Relaxed structures from a DFT study of Be in place of Al at the 180° domain wall on (21-30) in wurtzite AlN

They can include metastable forms and reference structures, such as a clean host or a free molecule. Learned potentials proposed many of the starting structures, and made any amorphous part.

The defect with the wall at one place (Al107BeN108, charge -1), relaxed in r2SCAN+rVV10:
216
Lattice="9.9454 0 0 0 8.2116 0 -0.0002 2.931 27.5021" pbc="T T T"
N 2.64 0.24 0.373
N 7.612 0.24 0.373
Al 4.555 0.253 0.381
Al 9.527 0.253 0.381
N 0.152 1.986 0.715
Al 2.068 1.971 0.719
N 5.125 1.986 0.715
Al 7.04 1.971 0.718
N 2.634 5.526 1.397
Al 4.554 5.53 1.408
N 7.606 5.525 1.396
Al 9.527 5.53 1.408
N 0.164 7.28 1.712
Al 2.051 7.273 1.705
N 5.136 7.28 1.712
Al 7.024 7.273 1.705
N 2.646 2.589 2.39
Al 4.538 2.588 2.389
N 7.619 2.589 2.39
Al 9.511 2.588 2.39
N 0.16 4.343 2.732
Al 2.053 4.347 2.729
N 5.133 4.342 2.731
Al 7.026 4.347 2.728
N 2.641 7.866 3.402
Al 4.538 7.869 3.412
N 7.613 7.866 3.401
Al 9.511 7.869 3.413
N 0.154 1.416 3.745
N 5.127 1.416 3.744
Al 2.053 1.413 3.752
Al 7.026 1.413 3.751
N 2.64 4.929 4.423
Al 4.537 4.93 4.432
N 7.613 4.93 4.422
Al 9.511 4.93 4.434
N 0.153 6.692 4.758
Al 2.053 6.692 4.764
N 5.126 6.691 4.757
Al 7.026 6.692 4.763
N 2.639 1.999 5.438
Al 4.538 1.999 5.446
N 7.612 1.999 5.437
Al 9.511 2 5.449
N 0.153 3.76 5.782
Al 2.051 3.759 5.79
N 5.126 3.759 5.779
Al 7.025 3.759 5.787
N 2.639 7.277 6.451
Al 4.537 7.277 6.462
N 7.612 7.277 6.45
Al 9.511 7.278 6.464
N 0.152 0.826 6.794
Al 2.05 0.826 6.804
N 5.126 0.825 6.791
Al 7.024 0.825 6.803
N 2.638 4.344 7.476
Al 4.537 4.344 7.485
N 7.612 4.344 7.472
Al 9.512 4.343 7.494
N 0.153 6.108 7.808
Al 2.049 6.106 7.818
N 5.126 6.106 7.806
Al 7.024 6.105 7.816
N 2.64 1.409 8.486
Al 4.537 1.412 8.496
N 7.611 1.408 8.486
Al 9.511 1.413 8.504
N 0.15 3.169 8.835
Al 2.045 3.166 8.845
N 5.125 3.169 8.827
Al 7.024 3.168 8.838
N 2.645 6.697 9.499
Al 4.536 6.69 9.517
N 7.617 6.693 9.498
Al 9.511 6.692 9.524
N 0.155 8.45 9.846
N 5.13 8.446 9.838
Al 7.023 8.447 9.859
Al 2.044 8.453 9.863
N 2.641 3.751 10.527
Al 4.525 3.758 10.541
N 7.621 3.754 10.517
Al 9.514 3.749 10.576
N 0.147 5.507 10.826
Al 2.062 5.502 10.832
N 5.12 5.506 10.829
Al 7.041 5.5 10.832
N 7.608 9.044 11.517
N 2.63 9.062 11.52
Al 4.541 9.072 11.518
Al 9.534 9.086 11.545
N 5.131 2.58 11.845
N 0.128 2.595 11.907
Al 2.003 2.583 11.901
Al 7.051 2.57 11.865
Al 0.253 6.075 12.629
N 2.173 6.105 12.598
Al 5.225 6.111 12.617
N 7.142 6.091 12.606
Al 2.734 7.834 12.945
N 4.655 7.848 12.938
Al 7.722 7.821 12.946
N 9.63 7.824 12.937
Be 0.304 3.184 13.641
N 2.154 3.183 13.637
Al 5.205 3.182 13.632
N 7.107 3.179 13.63
Al 2.727 4.905 13.925
N 4.626 4.933 13.938
Al 7.78 4.888 13.916
N 9.649 4.86 13.924
N 2.162 8.449 14.615
Al 0.268 8.486 14.589
Al 5.246 8.46 14.605
N 7.138 8.46 14.611
Al 2.724 2.01 14.931
Al 7.779 2.014 14.914
N 9.652 2.031 14.903
N 4.63 1.989 14.957
Al 0.268 5.495 15.59
N 2.168 5.521 15.634
Al 5.247 5.518 15.616
N 7.145 5.515 15.617
Al 7.737 7.274 15.949
Al 2.753 7.275 15.956
N 4.656 7.277 15.966
N 9.631 7.275 15.952
Al 0.268 2.59 16.59
Al 5.247 2.58 16.629
N 7.145 2.581 16.634
N 2.168 2.585 16.653
Al 2.755 4.342 16.967
N 4.657 4.342 16.98
Al 7.733 4.342 16.962
N 9.627 4.345 16.983
Al 0.27 7.863 17.634
Al 5.246 7.863 17.647
N 2.17 7.864 17.662
N 7.143 7.862 17.656
Al 2.756 9.625 17.985
N 4.657 9.621 18
Al 7.736 9.624 17.976
N 9.632 9.625 17.985
Al 0.273 4.93 18.657
N 2.172 4.931 18.678
Al 5.245 4.929 18.662
N 7.142 4.93 18.673
Al 2.758 6.69 19.003
N 4.657 6.689 19.015
Al 7.733 6.69 18.999
N 9.631 6.691 19.012
Al 0.272 10.209 19.67
N 2.171 10.208 19.694
Al 5.247 10.208 19.68
N 7.145 10.208 19.688
Al 2.758 3.757 20.019
N 4.657 3.756 20.03
Al 7.733 3.757 20.015
N 9.63 3.758 20.028
Al 0.272 7.277 20.694
N 2.171 7.276 20.709
Al 5.246 7.276 20.698
N 7.144 7.276 20.706
Al 2.758 9.037 21.038
N 4.658 9.036 21.048
Al 7.733 9.037 21.034
N 9.631 9.038 21.044
Al 0.272 4.343 21.713
N 2.17 4.343 21.724
Al 5.245 4.343 21.715
N 7.143 4.343 21.721
Al 2.758 6.103 22.055
N 4.657 6.103 22.063
Al 7.731 6.103 22.053
N 9.63 6.104 22.061
Al 0.27 9.623 22.733
N 2.17 9.622 22.743
Al 5.243 9.622 22.736
N 7.143 9.622 22.74
Al 2.759 3.171 23.069
N 4.656 3.172 23.079
Al 7.732 3.171 23.068
N 9.629 3.173 23.078
Al 0.271 6.69 23.749
Al 5.244 6.689 23.75
N 2.169 6.686 23.757
N 7.142 6.686 23.755
Al 2.758 8.445 24.088
N 4.656 8.448 24.099
Al 7.731 8.446 24.086
N 9.629 8.449 24.097
Al 0.271 3.756 24.772
N 2.163 3.76 24.77
Al 5.244 3.755 24.773
N 7.136 3.76 24.769
Al 2.758 5.514 25.112
N 4.65 5.513 25.11
Al 7.731 5.514 25.111
N 9.623 5.513 25.11
Al 0.272 9.041 25.794
N 2.16 9.034 25.788
Al 5.245 9.041 25.795
N 7.133 9.034 25.787
Al 2.742 10.784 26.093
N 4.662 10.788 26.104
Al 7.715 10.784 26.092
N 9.635 10.788 26.104
Al 0.256 6.131 26.782
N 2.172 6.116 26.786
Al 5.229 6.131 26.782
N 7.144 6.116 26.785
Al 2.741 7.849 27.12
Al 7.715 7.849 27.119
N 4.657 7.863 27.127
N 9.63 7.863 27.127

The defect with the wall at one place (Al107BeN108, charge -1), relaxed in r2SCAN+rVV10:
216
Lattice="9.9454 0 0 0 8.2116 0 -0.0002 2.931 27.5021" pbc="T T T"
N 2.639 0.24 0.373
N 7.612 0.239 0.373
Al 4.555 0.253 0.381
Al 9.527 0.253 0.381
N 0.151 1.986 0.715
Al 2.067 1.971 0.719
N 5.124 1.986 0.715
Al 7.04 1.971 0.718
N 2.634 5.526 1.396
Al 4.554 5.53 1.407
N 7.606 5.525 1.395
Al 9.527 5.53 1.407
N 0.164 7.28 1.712
Al 2.051 7.273 1.705
N 5.136 7.28 1.712
Al 7.024 7.273 1.705
N 2.646 2.589 2.39
Al 4.538 2.588 2.389
N 7.619 2.589 2.39
Al 9.51 2.588 2.389
N 0.16 4.343 2.731
Al 2.052 4.347 2.728
N 5.133 4.343 2.73
Al 7.025 4.347 2.728
N 2.64 7.866 3.402
Al 4.538 7.868 3.413
N 7.613 7.866 3.401
Al 9.511 7.869 3.413
N 0.154 1.416 3.745
N 5.127 1.415 3.744
Al 2.053 1.413 3.752
Al 7.026 1.413 3.751
N 2.64 4.93 4.422
Al 4.537 4.93 4.431
N 7.613 4.93 4.421
Al 9.511 4.931 4.433
N 0.153 6.692 4.758
Al 2.053 6.692 4.765
N 5.126 6.691 4.758
Al 7.026 6.692 4.764
N 2.64 1.999 5.438
Al 4.538 1.999 5.447
N 7.612 1.999 5.438
Al 9.511 2 5.449
N 0.153 3.76 5.779
Al 2.051 3.759 5.787
N 5.126 3.759 5.777
Al 7.025 3.759 5.785
N 2.639 7.277 6.452
Al 4.538 7.277 6.463
N 7.612 7.277 6.452
Al 9.511 7.278 6.464
N 0.152 0.827 6.795
Al 2.051 0.826 6.805
N 5.126 0.825 6.793
Al 7.025 0.826 6.804
N 2.638 4.344 7.473
Al 4.537 4.343 7.482
N 7.612 4.344 7.469
Al 9.511 4.343 7.489
N 0.153 6.106 7.808
Al 2.05 6.105 7.82
N 5.126 6.103 7.807
Al 7.025 6.103 7.819
N 2.64 1.412 8.488
Al 4.538 1.411 8.501
N 7.611 1.411 8.488
Al 9.512 1.413 8.507
N 0.151 3.172 8.831
Al 2.047 3.171 8.844
N 5.126 3.172 8.824
Al 7.025 3.173 8.837
N 2.642 6.691 9.5
Al 4.539 6.689 9.513
N 7.611 6.687 9.502
Al 9.511 6.693 9.518
N 5.126 8.447 9.842
N 0.152 8.451 9.848
Al 7.025 8.446 9.853
Al 2.047 8.452 9.856
N 2.639 3.755 10.526
Al 4.529 3.75 10.538
N 7.618 3.759 10.515
Al 9.517 3.743 10.569
N 0.163 5.512 10.844
Al 2.047 5.509 10.865
N 5.133 5.51 10.856
Al 7.028 5.509 10.876
N 2.644 9.046 11.537
N 7.622 9.028 11.535
Al 4.529 9.046 11.552
Al 9.515 9.065 11.575
N 5.128 2.571 11.841
N 0.122 2.588 11.898
Al 2.001 2.586 11.89
Al 7.054 2.571 11.857
N 2.634 6.123 12.522
Al 4.544 6.128 12.536
N 7.627 6.104 12.535
Al 9.556 6.095 12.546
N 0.153 7.846 12.866
Al 7.052 7.835 12.867
Al 2.061 7.852 12.863
N 5.131 7.856 12.866
Be 0.308 3.19 13.633
N 2.144 3.174 13.63
Al 5.207 3.184 13.623
N 7.105 3.17 13.625
N 9.673 4.844 13.934
Al 2.698 4.886 13.95
N 4.631 4.914 13.958
Al 7.775 4.858 13.954
Al 0.252 8.497 14.63
N 2.178 8.455 14.638
Al 5.23 8.469 14.643
N 7.151 8.465 14.638
Al 2.728 2.005 14.926
Al 7.78 2.006 14.912
N 9.647 2.036 14.905
N 4.627 1.995 14.955
Al 0.271 5.495 15.583
N 2.163 5.525 15.637
Al 5.249 5.516 15.607
N 7.142 5.515 15.619
Al 7.739 7.273 15.944
Al 2.755 7.276 15.951
N 4.652 7.271 15.969
N 9.627 7.269 15.954
Al 0.269 2.595 16.591
N 2.169 2.589 16.65
Al 5.247 2.585 16.629
N 7.144 2.584 16.633
Al 2.756 4.344 16.97
N 4.658 4.346 16.982
Al 7.733 4.342 16.968
N 9.626 4.349 16.983
Al 0.271 7.861 17.637
N 2.17 7.863 17.662
Al 5.247 7.861 17.65
N 7.144 7.859 17.656
Al 2.754 9.625 17.982
N 4.657 9.621 17.997
Al 7.735 9.623 17.973
N 9.632 9.625 17.983
Al 0.273 4.931 18.657
N 2.172 4.932 18.679
Al 5.245 4.93 18.663
N 7.142 4.931 18.675
Al 2.757 6.691 19.003
N 4.657 6.69 19.016
Al 7.733 6.69 19
N 9.63 6.692 19.013
Al 0.272 10.209 19.669
N 2.171 10.209 19.693
Al 5.246 10.208 19.679
N 7.145 10.208 19.687
Al 2.758 3.757 20.019
N 4.657 3.756 20.03
Al 7.733 3.756 20.016
N 9.63 3.758 20.028
Al 0.272 7.278 20.695
N 2.171 7.277 20.71
Al 5.246 7.276 20.699
N 7.144 7.276 20.707
Al 2.758 9.037 21.037
N 4.657 9.037 21.048
Al 7.732 9.037 21.034
N 9.63 9.038 21.044
Al 0.272 4.343 21.713
N 2.17 4.343 21.724
Al 5.245 4.342 21.715
N 7.143 4.343 21.721
Al 2.758 6.103 22.055
N 4.657 6.103 22.063
Al 7.731 6.103 22.053
N 9.629 6.104 22.062
Al 0.27 9.623 22.733
N 2.17 9.622 22.742
Al 5.243 9.622 22.735
N 7.143 9.622 22.74
Al 2.758 3.172 23.07
N 4.656 3.172 23.079
Al 7.731 3.171 23.068
N 9.628 3.173 23.078
Al 0.27 6.69 23.749
N 2.169 6.686 23.757
Al 5.243 6.689 23.75
N 7.142 6.686 23.756
Al 2.758 8.446 24.087
N 4.656 8.448 24.098
Al 7.731 8.446 24.086
N 9.628 8.449 24.097
Al 0.271 3.756 24.772
N 2.163 3.76 24.77
Al 5.244 3.755 24.773
N 7.136 3.76 24.769
Al 2.758 5.514 25.112
N 4.65 5.513 25.111
Al 7.731 5.514 25.111
N 9.622 5.513 25.11
Al 0.272 9.041 25.794
N 2.16 9.034 25.788
Al 5.245 9.041 25.795
N 7.133 9.034 25.787
Al 2.741 10.784 26.093
N 4.662 10.788 26.104
Al 7.714 10.784 26.092
N 9.635 10.788 26.104
Al 0.256 6.131 26.782
N 2.171 6.116 26.786
Al 5.228 6.131 26.782
N 7.144 6.116 26.785
Al 2.741 7.85 27.12
Al 7.714 7.849 27.119
N 4.657 7.863 27.127
N 9.629 7.863 27.126

The defect with the wall at one place (Al107BeN108, charge -1), relaxed in r2SCAN+rVV10:
216
Lattice="9.9454 0 0 0 8.2116 0 -0.0002 2.931 27.5021" pbc="T T T"
N 2.643 0.239 0.375
N 7.616 0.239 0.375
Al 4.558 0.253 0.383
Al 9.531 0.253 0.383
N 0.156 1.986 0.717
Al 2.071 1.971 0.72
N 5.128 1.986 0.716
Al 7.044 1.971 0.72
N 2.637 5.525 1.398
Al 4.558 5.529 1.409
N 7.61 5.525 1.397
Al 9.531 5.529 1.41
N 0.168 7.28 1.714
Al 2.055 7.272 1.708
N 5.14 7.28 1.714
Al 7.028 7.272 1.707
N 2.65 2.589 2.392
Al 4.542 2.588 2.39
N 7.623 2.589 2.391
Al 9.515 2.588 2.392
N 0.164 4.342 2.734
Al 2.057 4.346 2.731
N 5.137 4.342 2.732
Al 7.03 4.346 2.729
N 2.645 7.865 3.404
Al 4.542 7.867 3.415
N 7.618 7.865 3.403
Al 9.515 7.868 3.416
N 0.159 1.415 3.747
N 5.132 1.415 3.745
Al 2.057 1.412 3.753
Al 7.03 1.412 3.752
N 2.644 4.929 4.424
Al 4.542 4.929 4.433
N 7.618 4.929 4.422
Al 9.515 4.93 4.436
N 0.158 6.691 4.761
Al 2.058 6.691 4.767
N 5.131 6.69 4.759
Al 7.031 6.691 4.766
N 2.644 1.998 5.44
Al 4.543 1.998 5.447
N 7.617 1.998 5.438
Al 9.516 1.999 5.451
N 0.158 3.759 5.784
Al 2.056 3.758 5.79
N 5.131 3.757 5.779
Al 7.03 3.758 5.787
N 2.644 7.275 6.455
Al 4.543 7.275 6.465
N 7.617 7.276 6.453
Al 9.515 7.277 6.468
N 0.157 0.825 6.796
Al 2.055 0.824 6.805
N 5.131 0.824 6.792
Al 7.03 0.825 6.803
N 2.643 4.342 7.475
Al 4.542 4.342 7.485
N 7.617 4.344 7.47
Al 9.516 4.343 7.495
N 0.158 6.106 7.813
Al 2.055 6.103 7.824
N 5.131 6.103 7.81
Al 7.03 6.103 7.821
N 2.645 1.409 8.487
Al 4.543 1.409 8.499
N 7.617 1.41 8.484
Al 9.517 1.412 8.508
N 0.157 3.17 8.838
Al 2.053 3.168 8.847
N 5.131 3.168 8.825
Al 7.032 3.171 8.839
N 2.646 6.689 9.507
Al 4.544 6.688 9.519
N 7.617 6.69 9.502
Al 9.518 6.691 9.527
N 5.132 8.448 9.841
N 0.158 8.454 9.851
Al 2.052 8.452 9.857
Al 7.032 8.451 9.852
N 2.645 3.745 10.528
Al 4.543 3.748 10.535
N 7.62 3.758 10.512
Al 9.52 3.742 10.573
N 0.163 5.512 10.856
Al 2.054 5.504 10.865
N 5.131 5.511 10.86
Al 7.031 5.509 10.865
N 2.649 9.039 11.539
N 7.626 9.035 11.529
Al 4.543 9.04 11.55
Al 9.52 9.059 11.579
N 0.136 2.592 11.931
Al 2.008 2.581 11.914
N 5.158 2.574 11.868
Al 7.062 2.587 11.898
N 7.63 6.106 12.544
N 2.653 6.086 12.555
Al 4.542 6.1 12.572
Al 9.519 6.066 12.579
N 0.152 7.83 12.864
Al 2.066 7.836 12.857
N 5.127 7.85 12.864
Al 7.054 7.85 12.857
N 2.683 3.186 13.538
Al 4.581 3.199 13.543
N 7.644 3.192 13.533
Be 9.48 3.206 13.539
N 0.117 4.854 13.877
Al 2.014 4.875 13.865
N 5.159 4.927 13.883
Al 7.092 4.899 13.878
N 2.177 8.449 14.629
Al 0.254 8.494 14.623
Al 5.242 8.47 14.638
N 7.154 8.466 14.632
Al 7.785 1.999 14.931
N 9.66 2.015 14.93
Al 2.736 1.974 14.96
N 4.656 1.978 14.978
Al 0.23 5.507 15.623
N 2.163 5.519 15.644
Al 5.245 5.529 15.649
N 7.16 5.535 15.661
Al 2.755 7.261 15.94
Al 7.743 7.283 15.947
N 4.648 7.275 15.967
N 9.626 7.279 15.959
Al 0.27 2.593 16.592
N 2.168 2.591 16.646
Al 5.259 2.587 16.625
N 7.148 2.591 16.635
Al 2.757 4.347 16.959
N 4.654 4.343 16.983
Al 7.739 4.344 16.969
N 9.624 4.343 16.993
Al 0.276 7.868 17.642
N 2.175 7.864 17.655
Al 5.247 7.869 17.651
N 7.144 7.869 17.659
Al 2.759 9.626 17.983
N 4.66 9.627 17.999
Al 7.739 9.629 17.978
N 9.636 9.629 17.99
Al 0.277 4.931 18.664
N 2.175 4.931 18.676
Al 5.247 4.931 18.667
N 7.143 4.932 18.679
Al 2.759 6.692 19
N 4.659 6.692 19.015
Al 7.734 6.693 18.999
N 9.633 6.693 19.012
Al 0.275 10.211 19.674
N 2.174 10.21 19.692
Al 5.249 10.21 19.681
N 7.147 10.212 19.69
Al 2.761 3.759 20.019
N 4.659 3.758 20.032
Al 7.735 3.76 20.02
N 9.633 3.76 20.032
Al 0.275 7.279 20.696
N 2.174 7.278 20.708
Al 5.248 7.278 20.699
N 7.146 7.278 20.708
Al 2.761 9.038 21.038
N 4.66 9.038 21.049
Al 7.735 9.039 21.036
N 9.633 9.039 21.046
Al 0.275 4.344 21.716
N 2.173 4.344 21.724
Al 5.248 4.344 21.717
N 7.146 4.345 21.725
Al 2.761 6.104 22.055
N 4.66 6.104 22.064
Al 7.734 6.105 22.055
N 9.632 6.105 22.063
Al 0.273 9.623 22.735
N 2.173 9.623 22.743
Al 5.246 9.623 22.737
N 7.146 9.623 22.742
Al 2.762 3.172 23.07
N 4.659 3.173 23.081
Al 7.735 3.173 23.071
N 9.632 3.173 23.081
Al 0.274 6.691 23.75
N 2.172 6.687 23.757
Al 5.247 6.69 23.751
N 7.145 6.687 23.757
Al 2.761 8.446 24.089
N 4.659 8.449 24.099
Al 7.734 8.447 24.088
N 9.632 8.45 24.099
Al 0.274 3.756 24.774
N 2.167 3.76 24.771
Al 5.247 3.756 24.774
N 7.139 3.76 24.771
Al 2.762 5.515 25.113
N 4.653 5.514 25.111
Al 7.734 5.515 25.113
N 9.626 5.514 25.111
Al 0.276 9.042 25.796
N 2.163 9.034 25.789
Al 5.248 9.041 25.797
N 7.136 9.034 25.789
Al 2.745 10.785 26.095
N 4.666 10.789 26.105
Al 7.718 10.785 26.095
N 9.639 10.789 26.106
Al 0.26 6.131 26.784
N 2.175 6.116 26.787
Al 5.232 6.131 26.783
N 7.148 6.117 26.786
Al 2.745 7.85 27.121
Al 7.718 7.85 27.121
N 4.66 7.863 27.128
N 9.633 7.863 27.128

The defect with the wall at one place (Al107BeN108, charge -1), relaxed in r2SCAN+rVV10:
216
Lattice="9.9454 0 0 0 8.2116 0 -0.0002 2.931 27.5021" pbc="T T T"
N 2.643 0.24 0.374
N 7.616 0.24 0.375
Al 4.558 0.253 0.382
Al 9.531 0.253 0.383
N 0.156 1.986 0.717
Al 2.071 1.971 0.72
N 5.128 1.985 0.716
Al 7.044 1.971 0.72
N 2.638 5.526 1.398
Al 4.559 5.529 1.409
N 7.611 5.526 1.398
Al 9.532 5.529 1.41
N 0.168 7.28 1.713
Al 2.056 7.273 1.707
N 5.141 7.28 1.713
Al 7.029 7.273 1.707
N 2.652 2.589 2.391
Al 4.543 2.588 2.39
N 7.624 2.589 2.391
Al 9.516 2.588 2.391
N 0.166 4.343 2.733
Al 2.058 4.346 2.73
N 5.138 4.342 2.732
Al 7.031 4.347 2.73
N 2.647 7.865 3.403
Al 4.544 7.868 3.414
N 7.62 7.865 3.402
Al 9.517 7.868 3.415
N 0.161 1.416 3.746
N 5.134 1.415 3.744
Al 2.059 1.413 3.753
Al 7.032 1.413 3.752
N 2.647 4.929 4.423
Al 4.545 4.93 4.433
N 7.62 4.929 4.422
Al 9.518 4.93 4.435
N 0.161 6.692 4.76
Al 2.06 6.691 4.766
N 5.134 6.691 4.758
Al 7.034 6.691 4.765
N 2.648 1.998 5.439
Al 4.546 1.998 5.447
N 7.621 1.999 5.438
Al 9.519 1.999 5.45
N 0.161 3.759 5.782
Al 2.059 3.759 5.789
N 5.135 3.758 5.778
Al 7.033 3.759 5.788
N 2.648 7.277 6.453
Al 4.547 7.277 6.463
N 7.621 7.277 6.452
Al 9.519 7.278 6.466
N 0.162 0.826 6.795
Al 2.06 0.825 6.805
N 5.135 0.825 6.792
Al 7.034 0.826 6.804
N 2.649 4.343 7.474
Al 4.547 4.343 7.484
N 7.622 4.344 7.471
Al 9.521 4.343 7.492
N 0.163 6.106 7.81
Al 2.06 6.104 7.821
N 5.136 6.103 7.807
Al 7.035 6.104 7.819
N 2.651 1.411 8.487
Al 4.548 1.411 8.498
N 7.623 1.411 8.486
Al 9.523 1.413 8.507
N 0.163 3.172 8.835
Al 2.059 3.17 8.845
N 5.138 3.17 8.826
Al 7.038 3.171 8.842
N 2.652 6.691 9.502
Al 4.549 6.689 9.514
N 7.623 6.69 9.499
Al 9.522 6.691 9.522
N 5.139 8.448 9.839
N 0.164 8.451 9.848
Al 2.059 8.451 9.858
Al 7.039 8.451 9.856
Al 4.555 3.75 10.538
N 2.655 3.752 10.526
N 7.627 3.76 10.517
Al 9.529 3.744 10.573
N 0.17 5.516 10.854
Al 2.062 5.512 10.864
N 5.139 5.516 10.855
Al 7.038 5.514 10.865
N 2.654 9.034 11.538
Al 4.553 9.042 11.543
N 7.626 9.028 11.534
Al 9.528 9.059 11.568
N 0.148 2.589 11.917
Al 2.022 2.582 11.896
N 5.161 2.579 11.874
Al 7.077 2.587 11.903
N 7.631 6.109 12.544
N 2.657 6.095 12.553
Al 4.551 6.093 12.566
Al 9.525 6.066 12.575
N 0.17 7.84 12.888
Al 2.056 7.851 12.895
N 5.141 7.855 12.887
Al 7.036 7.857 12.894
N 2.685 3.166 13.561
Al 4.563 3.175 13.573
N 7.689 3.169 13.563
Be 9.487 3.178 13.577
N 0.122 4.857 13.871
Al 2.021 4.884 13.856
N 5.159 4.916 13.873
Al 7.104 4.892 13.87
Al 9.532 8.514 14.542
N 2.644 8.475 14.558
Al 4.561 8.488 14.556
N 7.614 8.461 14.561
N 0.126 2.034 14.861
Al 2.021 1.997 14.861
N 5.161 1.995 14.896
Al 7.099 2.006 14.875
Al 0.232 5.51 15.616
N 2.159 5.515 15.639
Al 5.242 5.529 15.637
N 7.152 5.523 15.658
Al 2.733 7.243 15.971
N 4.654 7.257 15.985
Al 7.728 7.253 15.98
N 9.636 7.263 15.979
Al 0.231 2.599 16.631
N 2.163 2.593 16.661
Al 5.239 2.594 16.661
N 7.155 2.597 16.68
Al 2.752 4.336 16.952
N 4.645 4.344 16.979
Al 7.737 4.341 16.971
N 9.615 4.35 16.994
Al 0.272 7.866 17.638
Al 5.243 7.866 17.643
N 2.163 7.866 17.66
N 7.134 7.868 17.664
Al 2.75 9.629 17.972
N 4.647 9.621 17.998
Al 7.733 9.624 17.987
N 9.622 9.621 17.997
Al 0.273 4.935 18.665
N 2.17 4.933 18.672
Al 5.24 4.934 18.665
N 7.136 4.935 18.681
Al 2.755 6.691 19.002
N 4.653 6.694 19.016
Al 7.729 6.692 19.006
N 9.627 6.695 19.016
Al 0.271 10.21 19.678
N 2.168 10.208 19.691
Al 5.242 10.208 19.683
N 7.139 10.208 19.697
Al 2.754 3.758 20.015
N 4.654 3.757 20.029
Al 7.728 3.758 20.019
N 9.627 3.759 20.03
Al 0.27 7.279 20.698
N 2.168 7.277 20.709
Al 5.243 7.277 20.7
N 7.141 7.278 20.712
Al 2.756 9.038 21.037
N 4.654 9.037 21.05
Al 7.73 9.038 21.041
N 9.628 9.039 21.049
Al 0.27 4.343 21.715
N 2.169 4.343 21.722
Al 5.243 4.343 21.715
N 7.141 4.344 21.725
Al 2.756 6.103 22.055
N 4.655 6.103 22.064
Al 7.73 6.104 22.056
N 9.628 6.104 22.064
Al 0.27 9.623 22.737
N 2.169 9.623 22.743
Al 5.242 9.622 22.738
N 7.142 9.623 22.745
Al 2.758 3.172 23.069
N 4.655 3.173 23.08
Al 7.731 3.172 23.071
N 9.628 3.173 23.081
Al 0.271 6.69 23.751
N 2.169 6.687 23.757
Al 5.243 6.689 23.751
N 7.142 6.687 23.758
Al 2.758 8.446 24.089
N 4.656 8.448 24.1
Al 7.731 8.446 24.09
N 9.629 8.449 24.1
Al 0.272 3.756 24.774
N 2.164 3.76 24.77
Al 5.244 3.756 24.774
N 7.137 3.76 24.772
Al 2.76 5.514 25.113
N 4.651 5.513 25.112
Al 7.732 5.514 25.113
N 9.624 5.513 25.112
Al 0.274 9.041 25.797
N 2.162 9.034 25.789
Al 5.247 9.041 25.796
N 7.134 9.034 25.79
Al 2.744 10.784 26.094
N 4.664 10.788 26.105
Al 7.716 10.785 26.095
N 9.637 10.788 26.105
Al 0.259 6.131 26.784
N 2.174 6.117 26.787
Al 5.231 6.131 26.783
N 7.147 6.117 26.787
Al 2.744 7.85 27.121
Al 7.717 7.85 27.122
N 4.659 7.862 27.128
N 9.632 7.863 27.128
